Relaxed structures from a DFT study of Ga on Ru's site at the coherent twin boundary on (10-11) in Ru (P63/mmc)

They can include metastable forms and reference structures, such as a clean host or a free molecule. Learned potentials proposed many of the starting structures, and made any amorphous part.

A guest at one site (GaRu251), relaxed in r2SCAN:
252
Lattice="0 -9.7272 0 9.465 4.8636 0 0 0 37.0777" pbc="T T T"
Ru 0 -4.648 0.805
Ru 2.705 -4.648 0.805
Ru 5.408 -4.648 0.805
Ru 8.114 -4.647 0.805
Ru 1.352 0.217 0.805
Ru 4.056 0.217 0.805
Ru 6.761 0.216 0.805
Ru 0 -7.267 1.145
Ru 2.704 -7.267 1.145
Ru 1.352 -2.403 1.146
Ru 4.056 -2.404 1.148
Ru 6.761 -2.402 1.145
Ru 5.408 2.462 1.145
Ru 8.113 2.459 1.148
Ru 1.352 -5.775 2.852
Ru 4.056 -5.772 2.856
Ru 6.76 -5.772 2.854
Ru 0 -0.909 2.851
Ru 2.704 -0.909 2.851
Ru 5.409 -0.909 2.854
Ru 8.113 -0.908 2.856
Ru 1.352 -8.391 3.204
Ru 0 -3.531 3.197
Ru 2.705 -3.531 3.197
Ru 5.409 -3.528 3.198
Ru 8.112 -3.533 3.2
Ru 4.057 1.331 3.2
Ru 6.76 1.336 3.198
Ru 0.001 -6.912 4.922
Ru 2.703 -6.912 4.922
Ru 5.408 -6.911 4.92
Ru 1.352 -2.044 4.92
Ru 4.057 -2.039 4.919
Ru 6.761 -2.047 4.92
Ru 8.113 2.825 4.919
Ru 6.76 -4.66 5.239
Ru 9.461 -4.663 5.238
Ru 2.708 0.2 5.238
Ru 5.409 0.204 5.239
Ru 1.352 -4.655 5.251
Ru 4.043 -4.667 5.253
Ru 8.127 0.197 5.253
Ru 1.352 -8.057 6.945
Ru 0.002 -3.165 6.946
Ru 2.702 -3.165 6.946
Ru 5.41 -3.175 6.943
Ru 8.115 -3.169 6.937
Ru 4.054 1.695 6.937
Ru 6.759 1.689 6.943
Ru 5.41 -5.752 7.331
Ru 2.735 -5.737 7.299
Ru 1.352 -0.872 7.348
Ru 4.062 -0.895 7.318
Ru 6.759 -0.889 7.331
Ru 9.434 -0.874 7.299
Ru 8.108 3.968 7.318
Ru 0.026 -9.204 9.217
Ga 1.352 -6.89 9.217
Ru 4.054 -6.943 9.217
Ru 1.352 -4.264 9.217
Ru 4.06 -4.322 9.217
Ru 6.76 -4.32 9.217
Ru 2.719 -2.072 9.217
Ru 5.415 -2.072 9.217
Ru 8.115 -2.08 9.217
Ru 2.678 0.523 9.217
Ru 5.409 0.544 9.217
Ru 8.109 0.541 9.217
Ru 6.755 2.791 9.217
Ru 9.45 2.791 9.217
Ru 5.41 -5.752 11.103
Ru 2.735 -5.737 11.134
Ru 1.352 -0.872 11.086
Ru 4.062 -0.895 11.115
Ru 6.759 -0.889 11.103
Ru 9.434 -0.874 11.134
Ru 8.108 3.968 11.115
Ru 1.352 -8.057 11.488
Ru 0.002 -3.165 11.487
Ru 2.702 -3.165 11.487
Ru 5.41 -3.175 11.491
Ru 8.115 -3.169 11.496
Ru 4.054 1.695 11.496
Ru 6.759 1.689 11.491
Ru 1.352 -4.655 13.183
Ru 4.043 -4.667 13.18
Ru 6.76 -4.66 13.194
Ru 9.461 -4.663 13.195
Ru 2.708 0.2 13.195
Ru 5.409 0.204 13.194
Ru 8.127 0.197 13.18
Ru 0.001 -6.912 13.511
Ru 2.703 -6.912 13.511
Ru 5.408 -6.911 13.514
Ru 1.352 -2.044 13.513
Ru 4.057 -2.039 13.514
Ru 6.761 -2.047 13.514
Ru 8.113 2.825 13.514
Ru 1.352 -8.391 15.23
Ru 0 -3.531 15.236
Ru 2.705 -3.531 15.236
Ru 5.409 -3.528 15.235
Ru 8.112 -3.533 15.233
Ru 4.057 1.331 15.233
Ru 6.76 1.336 15.235
Ru 1.352 -5.775 15.581
Ru 4.056 -5.772 15.577
Ru 6.76 -5.772 15.579
Ru 0 -0.909 15.582
Ru 2.704 -0.909 15.582
Ru 5.409 -0.909 15.579
Ru 8.113 -0.908 15.577
Ru 0 -7.267 17.288
Ru 2.704 -7.267 17.288
Ru 1.352 -2.403 17.287
Ru 4.056 -2.404 17.285
Ru 6.761 -2.402 17.288
Ru 5.408 2.462 17.288
Ru 8.113 2.459 17.285
Ru 0 -4.648 17.629
Ru 2.705 -4.648 17.629
Ru 5.408 -4.648 17.629
Ru 8.114 -4.647 17.628
Ru 1.352 0.217 17.628
Ru 4.056 0.217 17.628
Ru 6.761 0.216 17.629
Ru 1.352 -6.138 19.342
Ru 4.057 -6.138 19.341
Ru 6.761 -6.137 19.343
Ru 0.001 -1.275 19.343
Ru 2.704 -1.275 19.343
Ru 5.409 -1.274 19.343
Ru 8.112 -1.274 19.341
Ru -0.001 -8.383 19.683
Ru 1.352 -3.519 19.682
Ru 4.056 -3.519 19.682
Ru 6.76 -3.518 19.684
Ru 2.705 1.344 19.683
Ru 5.409 1.345 19.684
Ru 8.113 1.345 19.682
Ru 0 -5.013 21.391
Ru 2.704 -5.013 21.391
Ru 5.408 -5.014 21.391
Ru 8.112 -5.014 21.39
Ru 1.352 -0.15 21.391
Ru 4.057 -0.15 21.39
Ru 6.761 -0.15 21.391
Ru 1.352 -7.255 21.737
Ru 4.056 -7.256 21.736
Ru 0 -2.392 21.738
Ru 2.705 -2.392 21.738
Ru 5.409 -2.392 21.737
Ru 8.113 -2.392 21.736
Ru 6.761 2.471 21.737
Ru 0 -8.741 23.459
Ru 1.352 -3.879 23.457
Ru 4.057 -3.878 23.458
Ru 6.761 -3.878 23.458
Ru 2.704 0.986 23.459
Ru 5.408 0.986 23.458
Ru 8.113 0.985 23.458
Ru 0 -6.124 23.779
Ru 2.705 -6.124 23.779
Ru 5.409 -6.125 23.779
Ru 1.352 -1.261 23.779
Ru 4.056 -1.261 23.778
Ru 6.761 -1.261 23.779
Ru 8.113 3.603 23.778
Ru 1.352 -7.614 25.478
Ru 4.057 -7.614 25.478
Ru 0 -2.75 25.479
Ru 2.704 -2.75 25.479
Ru 5.408 -2.751 25.478
Ru 8.113 -2.751 25.478
Ru 6.761 2.113 25.478
Ru 1.352 -5.036 25.868
Ru 4.056 -5.036 25.869
Ru 6.761 -5.036 25.869
Ru 0 -0.173 25.869
Ru 2.704 -0.173 25.869
Ru 5.409 -0.173 25.869
Ru 8.113 -0.173 25.869
Ru 1.352 -8.706 27.756
Ru 0 -6.466 27.756
Ru 2.704 -6.466 27.756
Ru 5.408 -6.465 27.756
Ru 0 -3.842 27.756
Ru 2.704 -3.842 27.756
Ru 5.409 -3.842 27.756
Ru 8.113 -3.842 27.756
Ru 1.352 -1.603 27.756
Ru 4.056 -1.602 27.756
Ru 6.761 -1.602 27.756
Ru 4.056 1.022 27.756
Ru 6.76 1.022 27.756
Ru 8.113 3.262 27.756
Ru 1.352 -5.036 29.643
Ru 4.056 -5.036 29.642
Ru 6.761 -5.036 29.642
Ru 0 -0.173 29.642
Ru 2.704 -0.173 29.642
Ru 5.409 -0.173 29.642
Ru 8.113 -0.173 29.642
Ru 1.352 -7.614 30.033
Ru 4.057 -7.614 30.033
Ru 0 -2.75 30.032
Ru 2.704 -2.75 30.032
Ru 5.408 -2.751 30.033
Ru 8.113 -2.751 30.033
Ru 6.761 2.113 30.033
Ru 0 -6.124 31.732
Ru 2.705 -6.124 31.732
Ru 5.409 -6.125 31.732
Ru 1.352 -1.261 31.732
Ru 4.056 -1.261 31.733
Ru 6.761 -1.261 31.732
Ru 8.113 3.603 31.733
Ru 0 -8.741 32.052
Ru 1.352 -3.879 32.054
Ru 4.057 -3.878 32.053
Ru 6.761 -3.878 32.053
Ru 2.704 0.986 32.052
Ru 5.408 0.986 32.053
Ru 8.113 0.985 32.053
Ru 1.352 -7.255 33.774
Ru 4.056 -7.256 33.775
Ru 0 -2.392 33.773
Ru 2.705 -2.392 33.773
Ru 5.409 -2.392 33.774
Ru 8.113 -2.392 33.775
Ru 6.761 2.471 33.774
Ru 0 -5.013 34.12
Ru 2.704 -5.013 34.12
Ru 5.408 -5.014 34.12
Ru 8.112 -5.014 34.121
Ru 1.352 -0.15 34.12
Ru 4.057 -0.15 34.121
Ru 6.761 -0.15 34.12
Ru -0.001 -8.383 35.828
Ru 1.352 -3.519 35.829
Ru 4.056 -3.519 35.829
Ru 6.76 -3.518 35.827
Ru 2.705 1.344 35.828
Ru 5.409 1.345 35.827
Ru 8.113 1.345 35.829
Ru 1.352 -6.138 36.169
Ru 4.057 -6.138 36.17
Ru 6.761 -6.137 36.168
Ru 0.001 -1.275 36.168
Ru 2.704 -1.275 36.168
Ru 5.409 -1.274 36.168
Ru 8.112 -1.274 36.17

A guest at one site (GaRu251), relaxed in r2SCAN:
252
Lattice="0 -9.7272 0 9.465 4.8636 0 0 0 37.0777" pbc="T T T"
Ru 0 -4.648 0.8
Ru 2.704 -4.647 0.802
Ru 5.408 -4.648 0.8
Ru 8.112 -4.647 0.798
Ru 1.352 0.217 0.798
Ru 4.057 0.217 0.798
Ru 6.761 0.216 0.798
Ru 0 -7.266 1.14
Ru 2.704 -7.264 1.142
Ru 1.352 -2.404 1.14
Ru 4.056 -2.404 1.14
Ru 6.761 -2.403 1.14
Ru 5.409 2.461 1.14
Ru 8.112 2.46 1.14
Ru 1.349 -5.775 2.843
Ru 4.059 -5.775 2.843
Ru 6.761 -5.773 2.847
Ru 5.41 -0.91 2.846
Ru 8.113 -0.909 2.847
Ru 9.464 3.953 2.846
Ru 2.704 -0.901 2.85
Ru 1.35 -8.396 3.19
Ru -0.001 -3.533 3.191
Ru 2.704 -3.522 3.2
Ru 5.409 -3.533 3.191
Ru 8.113 -3.529 3.195
Ru 4.058 1.331 3.19
Ru 6.76 1.335 3.195
Ru 0.005 -6.913 4.926
Ru 2.704 -6.899 4.911
Ru 5.404 -6.913 4.926
Ru 1.346 -2.045 4.908
Ru 4.062 -2.045 4.908
Ru 6.759 -2.045 4.912
Ru 8.114 2.819 4.912
Ru 1.352 -4.658 5.231
Ru 4.057 -4.658 5.231
Ru 6.761 -4.661 5.237
Ru 9.459 -4.662 5.229
Ru 2.704 0.202 5.232
Ru 5.414 0.201 5.229
Ru 8.112 0.202 5.237
Ru 1.347 -8.024 6.91
Ru -0.001 -3.177 6.937
Ru 2.704 -3.162 6.933
Ru 5.409 -3.177 6.937
Ru 8.118 -3.17 6.943
Ru 4.062 1.703 6.91
Ru 6.756 1.694 6.943
Ru 0.001 -5.742 7.335
Ru 2.704 -5.749 7.32
Ru 5.407 -5.742 7.335
Ru 1.35 -0.914 7.294
Ru 4.059 -0.914 7.294
Ru 6.759 -0.884 7.326
Ru 8.115 3.979 7.326
Ru 1.372 -6.929 9.217
Ru 4.037 -6.929 9.217
Ru 1.345 -4.311 9.217
Ru 4.063 -4.311 9.217
Ru 6.777 -4.31 9.217
Ru 9.443 -4.315 9.217
Ru 0.002 -2.07 9.217
Ru 2.704 -2.09 9.217
Ru 5.406 -2.07 9.217
Ru 8.113 -2.068 9.217
Ga 2.704 0.546 9.217
Ru 5.43 0.548 9.217
Ru 8.097 0.553 9.217
Ru 6.761 2.796 9.217
Ru 0.001 -5.742 11.099
Ru 2.704 -5.749 11.114
Ru 5.407 -5.742 11.099
Ru 1.35 -0.914 11.139
Ru 4.059 -0.914 11.139
Ru 6.759 -0.884 11.107
Ru 8.115 3.979 11.107
Ru 1.347 -8.024 11.524
Ru -0.001 -3.177 11.496
Ru 2.704 -3.162 11.5
Ru 5.409 -3.177 11.496
Ru 8.118 -3.17 11.49
Ru 4.062 1.703 11.524
Ru 6.756 1.694 11.49
Ru 1.352 -4.658 13.202
Ru 4.057 -4.658 13.202
Ru 6.761 -4.661 13.196
Ru 9.459 -4.662 13.205
Ru 2.704 0.202 13.201
Ru 5.414 0.201 13.205
Ru 8.112 0.202 13.196
Ru 0.005 -6.913 13.507
Ru 2.704 -6.899 13.522
Ru 5.404 -6.913 13.507
Ru 1.346 -2.045 13.526
Ru 4.062 -2.045 13.526
Ru 6.759 -2.045 13.521
Ru 8.114 2.819 13.521
Ru 1.35 -8.396 15.244
Ru -0.001 -3.533 15.242
Ru 2.704 -3.522 15.234
Ru 5.409 -3.533 15.242
Ru 8.113 -3.529 15.238
Ru 4.058 1.331 15.244
Ru 6.76 1.335 15.238
Ru 1.349 -5.775 15.59
Ru 4.059 -5.775 15.59
Ru 6.761 -5.773 15.586
Ru 2.704 -0.901 15.583
Ru 5.41 -0.91 15.587
Ru 8.113 -0.909 15.586
Ru 9.464 3.953 15.587
Ru 0 -7.266 17.293
Ru 2.704 -7.264 17.291
Ru 1.352 -2.404 17.293
Ru 4.056 -2.404 17.293
Ru 6.761 -2.403 17.293
Ru 5.409 2.461 17.293
Ru 8.112 2.46 17.293
Ru 0 -4.648 17.633
Ru 2.704 -4.647 17.632
Ru 5.408 -4.648 17.633
Ru 8.112 -4.647 17.635
Ru 1.352 0.217 17.635
Ru 4.057 0.217 17.635
Ru 6.761 0.216 17.635
Ru 1.352 -6.138 19.347
Ru 4.057 -6.138 19.347
Ru 6.761 -6.137 19.347
Ru 0 -1.275 19.347
Ru 2.704 -1.273 19.346
Ru 5.408 -1.275 19.347
Ru 8.113 -1.274 19.347
Ru -0.001 -8.382 19.686
Ru 1.352 -3.519 19.688
Ru 4.056 -3.519 19.688
Ru 6.761 -3.519 19.689
Ru 2.704 1.345 19.687
Ru 5.409 1.345 19.686
Ru 8.113 1.345 19.689
Ru 0 -5.014 21.394
Ru 2.704 -5.012 21.394
Ru 5.408 -5.014 21.394
Ru 8.113 -5.014 21.394
Ru 1.351 -0.151 21.394
Ru 4.057 -0.151 21.394
Ru 6.76 -0.15 21.394
Ru 1.353 -7.256 21.741
Ru 4.055 -7.256 21.741
Ru 0 -2.392 21.74
Ru 2.704 -2.392 21.74
Ru 5.409 -2.392 21.74
Ru 8.113 -2.392 21.741
Ru 6.761 2.471 21.741
Ru 0 -8.742 23.46
Ru 1.352 -3.878 23.46
Ru 4.056 -3.878 23.46
Ru 6.761 -3.878 23.461
Ru 2.704 0.986 23.461
Ru 5.408 0.985 23.46
Ru 8.113 0.985 23.461
Ru 0 -6.124 23.781
Ru 2.704 -6.125 23.781
Ru 5.409 -6.124 23.781
Ru 1.352 -1.261 23.781
Ru 4.056 -1.261 23.781
Ru 6.761 -1.261 23.781
Ru 8.113 3.603 23.781
Ru 1.352 -7.614 25.48
Ru 4.057 -7.614 25.48
Ru 0 -2.751 25.48
Ru 2.704 -2.751 25.48
Ru 5.408 -2.751 25.48
Ru 8.113 -2.751 25.48
Ru 6.761 2.113 25.48
Ru 1.352 -5.036 25.87
Ru 4.057 -5.036 25.87
Ru 6.761 -5.036 25.87
Ru 0 -0.173 25.87
Ru 2.704 -0.173 25.87
Ru 5.409 -0.173 25.87
Ru 8.113 -0.173 25.87
Ru 1.352 -8.706 27.756
Ru 0 -6.466 27.756
Ru 2.704 -6.466 27.756
Ru 5.408 -6.466 27.756
Ru 0 -3.842 27.756
Ru 2.704 -3.843 27.756
Ru 5.409 -3.842 27.756
Ru 8.113 -3.842 27.756
Ru 1.353 -1.602 27.756
Ru 4.056 -1.602 27.756
Ru 6.761 -1.603 27.756
Ru 4.057 1.021 27.756
Ru 6.76 1.021 27.756
Ru 8.112 3.261 27.756
Ru 1.352 -5.036 29.641
Ru 4.057 -5.036 29.641
Ru 6.761 -5.036 29.641
Ru 0 -0.173 29.642
Ru 2.704 -0.173 29.641
Ru 5.409 -0.173 29.642
Ru 8.113 -0.173 29.641
Ru 1.352 -7.614 30.031
Ru 4.057 -7.614 30.031
Ru 0 -2.751 30.032
Ru 2.704 -2.751 30.031
Ru 5.408 -2.751 30.032
Ru 8.113 -2.751 30.032
Ru 6.761 2.113 30.032
Ru 0 -6.124 31.73
Ru 2.704 -6.125 31.731
Ru 5.409 -6.124 31.73
Ru 1.352 -1.261 31.73
Ru 4.056 -1.261 31.73
Ru 6.761 -1.261 31.73
Ru 8.113 3.603 31.73
Ru 0 -8.742 32.051
Ru 1.352 -3.878 32.051
Ru 4.056 -3.878 32.051
Ru 6.761 -3.878 32.05
Ru 2.704 0.986 32.05
Ru 5.408 0.985 32.051
Ru 8.113 0.985 32.05
Ru 1.353 -7.256 33.77
Ru 4.055 -7.256 33.77
Ru 0 -2.392 33.771
Ru 2.704 -2.392 33.771
Ru 5.409 -2.392 33.771
Ru 8.113 -2.392 33.77
Ru 6.761 2.471 33.77
Ru 0 -5.014 34.117
Ru 2.704 -5.012 34.117
Ru 5.408 -5.014 34.117
Ru 8.113 -5.014 34.117
Ru 1.351 -0.151 34.117
Ru 4.057 -0.151 34.117
Ru 6.76 -0.15 34.117
Ru -0.001 -8.382 35.825
Ru 1.352 -3.519 35.823
Ru 4.056 -3.519 35.823
Ru 6.761 -3.519 35.823
Ru 2.704 1.345 35.824
Ru 5.409 1.345 35.825
Ru 8.113 1.345 35.823
Ru 1.352 -6.138 36.164
Ru 4.057 -6.138 36.164
Ru 6.761 -6.137 36.164
Ru 0 -1.275 36.164
Ru 2.704 -1.273 36.165
Ru 5.408 -1.275 36.164
Ru 8.113 -1.274 36.164

A guest at one site (GaRu251), relaxed in r2SCAN:
252
Lattice="0 -9.7272 0 9.465 4.8636 0 0 0 37.0777" pbc="T T T"
Ru 0 -4.65 0.805
Ru 2.704 -4.652 0.803
Ru 5.409 -4.65 0.805
Ru 8.112 -4.651 0.804
Ru 1.352 0.211 0.801
Ru 4.056 0.211 0.801
Ru 6.761 0.213 0.804
Ru 2.704 -7.265 1.147
Ru 1.352 -2.41 1.142
Ru 4.057 -2.41 1.142
Ru 6.759 -2.405 1.144
Ru 9.463 -2.407 1.145
Ru 5.41 2.457 1.145
Ru 8.114 2.459 1.144
Ru 1.351 -5.781 2.848
Ru 4.057 -5.781 2.848
Ru 6.762 -5.774 2.85
Ru 8.112 -0.91 2.85
Ru 0 -0.908 2.855
Ru 2.704 -0.91 2.85
Ru 5.408 -0.908 2.855
Ru 1.348 -8.401 3.194
Ru 0.01 -3.541 3.206
Ru 2.704 -3.526 3.207
Ru 5.398 -3.541 3.206
Ru 8.115 -3.53 3.197
Ru 4.061 1.326 3.194
Ru 6.758 1.334 3.197
Ru -0.001 -6.91 4.925
Ru 2.704 -6.935 4.911
Ru 5.409 -6.91 4.925
Ru 1.353 -2.044 4.922
Ru 4.056 -2.044 4.922
Ru 6.763 -2.046 4.917
Ru 8.111 2.817 4.917
Ru 1.334 -4.659 5.229
Ru 4.074 -4.659 5.229
Ru 6.759 -4.663 5.238
Ru 9.461 -4.666 5.238
Ru 2.704 0.208 5.245
Ru 5.413 0.197 5.238
Ru 8.114 0.201 5.238
Ru 1.35 -8.054 6.925
Ru 5.413 -3.167 6.937
Ru 8.109 -3.169 6.941
Ru 4.059 1.673 6.925
Ru 6.765 1.695 6.941
Ru 9.461 1.697 6.937
Ru 2.704 -3.12 6.962
Ga 2.704 -5.682 7.304
Ru 5.431 -5.738 7.327
Ru 1.347 -0.881 7.332
Ru 4.062 -0.881 7.332
Ru 6.776 -0.881 7.331
Ru 9.442 -0.874 7.327
Ru 8.098 3.983 7.331
Ru 0.004 -9.179 9.217
Ru 1.38 -6.936 9.204
Ru 4.028 -6.936 9.204
Ru 6.757 -4.319 9.225
Ru 2.704 -2.068 9.226
Ru 5.421 -2.062 9.216
Ru 8.115 -2.08 9.219
Ru 2.704 0.548 9.24
Ru 5.405 0.548 9.217
Ru 8.116 0.545 9.225
Ru 6.759 2.784 9.219
Ru 9.452 2.802 9.216
Ru 1.346 -4.281 9.277
Ru 4.063 -4.281 9.277
Ru 0.004 -5.758 11.102
Ru 5.405 -5.758 11.102
Ru 2.704 -5.733 11.098
Ru 1.345 -0.884 11.106
Ru 4.063 -0.884 11.106
Ru 6.757 -0.885 11.109
Ru 8.116 3.978 11.109
Ru 1.349 -8.033 11.485
Ru 0.004 -3.181 11.48
Ru 2.704 -3.164 11.496
Ru 5.405 -3.181 11.48
Ru 8.114 -3.168 11.496
Ru 4.059 1.694 11.485
Ru 6.76 1.696 11.496
Ru 1.351 -4.662 13.198
Ru 4.058 -4.662 13.198
Ru 6.758 -4.658 13.192
Ru 9.464 -4.661 13.195
Ru 2.704 0.217 13.184
Ru 5.41 0.203 13.195
Ru 8.116 0.205 13.192
Ru 0 -6.908 13.513
Ru 2.704 -6.903 13.51
Ru 5.409 -6.908 13.513
Ru 1.351 -2.04 13.518
Ru 4.058 -2.04 13.518
Ru 6.76 -2.041 13.516
Ru 8.113 2.822 13.516
Ru 1.352 -8.391 15.234
Ru 0.001 -3.529 15.235
Ru 2.704 -3.528 15.234
Ru 5.408 -3.529 15.235
Ru 8.112 -3.529 15.234
Ru 4.057 1.337 15.234
Ru 6.762 1.334 15.234
Ru 1.353 -5.771 15.583
Ru 4.056 -5.771 15.583
Ru 6.76 -5.771 15.581
Ru 0.001 -0.906 15.58
Ru 2.704 -0.907 15.577
Ru 5.408 -0.906 15.58
Ru 8.113 -0.907 15.581
Ru 0 -7.267 17.288
Ru 2.704 -7.265 17.288
Ru 1.352 -2.403 17.288
Ru 4.057 -2.403 17.288
Ru 6.761 -2.401 17.288
Ru 5.408 2.461 17.288
Ru 8.113 2.462 17.288
Ru -0.001 -4.647 17.629
Ru 2.704 -4.647 17.63
Ru 5.409 -4.647 17.629
Ru 8.112 -4.647 17.63
Ru 1.353 0.217 17.63
Ru 4.056 0.217 17.63
Ru 6.761 0.217 17.63
Ru 1.352 -6.138 19.343
Ru 4.057 -6.138 19.343
Ru 6.761 -6.137 19.343
Ru 0 -1.274 19.343
Ru 2.704 -1.273 19.343
Ru 5.408 -1.274 19.343
Ru 8.113 -1.274 19.343
Ru 0 -8.382 19.683
Ru 1.353 -3.518 19.684
Ru 4.056 -3.518 19.684
Ru 6.761 -3.518 19.684
Ru 2.704 1.345 19.683
Ru 5.409 1.345 19.683
Ru 8.113 1.345 19.684
Ru 0 -5.013 21.391
Ru 2.704 -5.013 21.391
Ru 5.408 -5.013 21.391
Ru 8.113 -5.013 21.391
Ru 1.352 -0.15 21.391
Ru 4.056 -0.15 21.391
Ru 6.761 -0.15 21.391
Ru 1.352 -7.256 21.738
Ru 4.056 -7.256 21.738
Ru 0 -2.392 21.737
Ru 2.704 -2.393 21.737
Ru 5.409 -2.392 21.737
Ru 8.113 -2.392 21.738
Ru 6.76 2.472 21.738
Ru 0 -8.742 23.458
Ru 1.352 -3.878 23.458
Ru 4.056 -3.878 23.458
Ru 6.761 -3.878 23.458
Ru 2.704 0.986 23.459
Ru 5.408 0.985 23.458
Ru 8.113 0.985 23.458
Ru 0 -6.125 23.779
Ru 2.704 -6.125 23.779
Ru 5.409 -6.125 23.779
Ru 1.352 -1.261 23.779
Ru 4.056 -1.261 23.779
Ru 6.76 -1.261 23.779
Ru 8.113 3.602 23.779
Ru 1.352 -7.615 25.478
Ru 4.056 -7.615 25.478
Ru 0 -2.752 25.478
Ru 2.704 -2.752 25.478
Ru 5.408 -2.752 25.478
Ru 8.113 -2.751 25.478
Ru 6.761 2.112 25.478
Ru 1.352 -5.037 25.868
Ru 4.056 -5.037 25.868
Ru 6.76 -5.037 25.869
Ru 0 -0.174 25.869
Ru 2.704 -0.174 25.869
Ru 5.409 -0.174 25.869
Ru 8.113 -0.173 25.869
Ru 1.352 -8.707 27.755
Ru 0 -6.467 27.755
Ru 2.704 -6.467 27.755
Ru 5.408 -6.467 27.755
Ru 0 -3.843 27.755
Ru 2.704 -3.843 27.756
Ru 5.408 -3.843 27.755
Ru 8.113 -3.843 27.755
Ru 1.352 -1.603 27.755
Ru 4.057 -1.603 27.755
Ru 6.761 -1.603 27.755
Ru 4.057 1.02 27.755
Ru 6.761 1.02 27.755
Ru 8.113 3.26 27.755
Ru 1.352 -5.038 29.641
Ru 4.056 -5.038 29.641
Ru 6.76 -5.038 29.642
Ru 0 -0.174 29.642
Ru 2.704 -0.175 29.641
Ru 5.409 -0.174 29.642
Ru 8.113 -0.174 29.642
Ru 1.352 -7.616 30.032
Ru 4.056 -7.616 30.032
Ru 0 -2.753 30.032
Ru 2.704 -2.754 30.033
Ru 5.409 -2.753 30.032
Ru 8.113 -2.753 30.032
Ru 6.761 2.111 30.032
Ru 0 -6.127 31.732
Ru 2.704 -6.127 31.732
Ru 5.408 -6.127 31.732
Ru 1.352 -1.263 31.731
Ru 4.057 -1.263 31.731
Ru 6.761 -1.263 31.731
Ru 8.113 3.6 31.731
Ru 0 -8.744 32.052
Ru 1.353 -3.88 32.052
Ru 4.056 -3.88 32.052
Ru 6.761 -3.88 32.052
Ru 2.704 0.983 32.051
Ru 5.409 0.984 32.052
Ru 8.113 0.983 32.052
Ru 1.352 -7.259 33.772
Ru 4.056 -7.259 33.772
Ru 0 -2.395 33.774
Ru 2.704 -2.395 33.773
Ru 5.409 -2.395 33.774
Ru 8.113 -2.394 33.772
Ru 6.761 2.469 33.772
Ru -0.001 -5.016 34.12
Ru 2.704 -5.016 34.119
Ru 5.409 -5.016 34.12
Ru 8.113 -5.016 34.119
Ru 1.352 -0.153 34.119
Ru 4.056 -0.153 34.119
Ru 6.761 -0.152 34.119
Ru 0 -8.385 35.827
Ru 1.352 -3.523 35.826
Ru 4.057 -3.523 35.826
Ru 6.761 -3.522 35.827
Ru 2.704 1.341 35.827
Ru 5.408 1.342 35.827
Ru 8.112 1.342 35.827
Ru 1.352 -6.141 36.167
Ru 4.057 -6.141 36.167
Ru 6.761 -6.14 36.167
Ru 0.001 -1.278 36.169
Ru 2.704 -1.279 36.167
Ru 5.408 -1.278 36.169
Ru 8.113 -1.277 36.167
